Relaxed surfaces of HfSbCo (F-43m)

Miller indices refer to the conventional cell with roughly a = 6.0 Å. A slab's termination, or an adsorbate's site, needn't be the most stable one. Unless it was free, the lattice is the bulk crystal's, which may come from another functional.

A (110) slab with NH3 added as an adsorbate (Co10H3Hf10NSb10), relaxed in r2SCAN+rVV10 with the first 18 atoms held:
34
Lattice="4.2488 6.0087 0 -4.2488 6.0087 0 0 0 23.4976" pbc="T T F"
Sb 0 3.055 6.093
Sb 0 9.063 6.093
Hf 0 0.022 6.344
Hf 0 6.03 6.344
Co -2.124 7.49 6.401
Co 2.124 7.49 6.401
Hf -2.124 8.974 8.328
Hf 2.124 8.974 8.328
Co 0 4.544 8.363
Sb -2.124 5.971 8.403
Sb 2.124 5.971 8.403
Co 0 10.553 8.363
Hf 0 0.002 10.499
Sb 0 2.999 10.499
Hf 0 6.01 10.499
Co -2.124 7.491 10.499
Co 2.124 7.491 10.499
Sb 0 9.008 10.499
Co 0 4.558 12.631
Sb -2.147 5.974 12.604
Sb 2.146 5.974 12.604
Co 0 10.533 12.616
Hf -2.126 8.985 12.654
Hf 2.128 8.985 12.655
Hf 0 6.065 14.628
Co -2.131 7.518 14.596
Co 2.131 7.516 14.598
Hf 0 0.098 14.737
Sb 0.001 3.101 14.903
Sb 0.001 9.048 14.858
N 0.011 11.892 17.045
H 3.449 5.347 17.344
H -3.412 5.364 17.334
H 0.004 0.778 17.511

A (110) slab with NH3 added as an adsorbate (Co10H3Hf10NSb10), relaxed in r2SCAN+rVV10 with the first 18 atoms held:
34
Lattice="4.2488 6.0087 0 -4.2488 6.0087 0 0 0 23.4976" pbc="T T F"
Sb 0 3.055 6.093
Sb 0 9.063 6.093
Hf 0 0.022 6.344
Hf 0 6.03 6.344
Co -2.124 7.49 6.401
Co 2.124 7.49 6.401
Hf -2.124 8.974 8.328
Hf 2.124 8.974 8.328
Co 0 4.544 8.363
Sb -2.124 5.971 8.403
Sb 2.124 5.971 8.403
Co 0 10.553 8.363
Hf 0 0.002 10.499
Sb 0 2.999 10.499
Hf 0 6.01 10.499
Co -2.124 7.491 10.499
Co 2.124 7.491 10.499
Sb 0 9.008 10.499
Co -0.002 4.532 12.625
Sb -2.124 5.96 12.585
Sb 2.124 5.981 12.602
Co 0.002 10.541 12.625
Hf -2.124 8.972 12.662
Hf 2.124 8.961 12.687
Hf -4.238 6.009 14.631
Hf -0.01 6.009 14.631
Co -2.124 7.488 14.592
Co 2.124 7.363 14.741
Sb 0.006 3.054 14.886
Sb -0.006 9.063 14.886
N 2.124 7.097 16.836
H 2.129 6.16 17.23
H 1.309 7.582 17.205
H 2.933 7.59 17.203
